Relaxed point defects in Tl2AlGaTe4 (I-42m)

Each is one defect in a periodic cell, named by the atoms that it adds and removes. Nearby atoms may have rearranged, and its site needn't be the most stable one. Unless it was free, the lattice is the bulk crystal's, which may come from another functional.

Tl in place of one Te atom (Al6Ga6Te23Tl13, charge -2, atomic moments summing to 0.4 μB), relaxed in r2SCAN+rVV10:
48
Lattice="4.2482 4.2482 10.239 -4.2482 -4.2482 10.239 8.4964 -8.4964 0" pbc="T T T"
Te 5.634 -5.699 1.707
Te 2.781 -2.8 1.72
Ga 8.662 -8.219 3.23
Al 4.205 -4.262 3.42
Te 2.824 -5.717 5.126
Te 5.609 -2.806 5.111
Te 1.47 -1.447 5.133
Te 6.924 -7.075 5.179
Al 8.471 -8.507 6.74
Tl 8.435 -4.208 6.709
Tl -0.02 -4.273 6.771
Ga 4.233 -4.276 6.844
Tl 4.169 -0.096 6.839
Tl 4.246 -8.43 6.916
Te 1.367 -7.069 8.525
Te 9.868 -7.04 8.461
Te -1.365 -1.473 8.52
Te 7.064 -1.458 8.521
Te 5.674 -5.695 8.563
Te 2.785 -2.848 8.563
Tl 4.22 -8.856 10.209
Tl 0.079 -4.317 10.229
Tl 8.529 -4.333 10.227
Ga 0.035 0.002 10.213
Ga 8.447 -0.009 10.237
Tl 4.189 0.218 10.189
Al 4.286 -12.483 10.35
Al 4.241 -4.275 10.263
Te 7.067 -7.081 11.934
Te 11.317 -5.656 11.908
Te 5.627 -2.79 11.939
Tl -2.31 -2.424 11.893
Te 1.539 -1.38 11.931
Te 2.881 -5.771 11.961
Tl 4.268 -8.737 13.633
Tl 0.016 -4.279 13.628
Tl 8.564 -4.314 13.644
Ga 4.239 -4.246 13.646
Al 0.015 -0.023 13.629
Tl 4.188 0.21 13.641
Te -1.371 -1.473 15.344
Te 9.866 -7.052 15.358
Te 5.677 -5.674 15.35
Te 2.772 -2.821 15.354
Al 4.215 -4.263 17.047
Ga 8.476 -8.508 17.113
Te 6.884 -7.081 18.689
Te 1.458 -1.376 18.831
